Relaxed crystal structures

NdTiGe (P4/nmm), relaxed in r2SCAN:
{"group": "P4/nmm", "origin": 2, "cell": {"a": 4.113, "c": 8.051}, "sites": [["Nd", "2c", 0.25, 0.25, 0.3506], ["Ti", "2a", 0.75, 0.25, 0], ["Ge", "2c", 0.25, 0.25, 0.7773]]}

NdTiGe (P4/nmm), relaxed in PBEsol:
{"group": "P4/nmm", "origin": 2, "cell": {"a": 4.088, "c": 7.774}, "sites": [["Nd", "2c", 0.25, 0.25, 0.3478], ["Ti", "2a", 0.75, 0.25, 0], ["Ge", "2c", 0.25, 0.25, 0.774]]}

DyTi2Ga4 (I4/mmm), relaxed in r2SCAN:
{"group": "I4/mmm", "cell": {"a": 6.671, "c": 5.54}, "sites": [["Dy", "2a", 0, 0, 0], ["Ti", "4d", 0, 0.5, 0.25], ["Ga", "8h", 0.3056, 0.3056, 0]]}

DyV2Ga4 (I4/mmm), relaxed in r2SCAN:
{"group": "I4/mmm", "cell": {"a": 6.602, "c": 5.301}, "sites": [["Dy", "2a", 0, 0, 0], ["V", "4d", 0, 0.5, 0.25], ["Ga", "8h", 0.3042, 0.3042, 0]]}
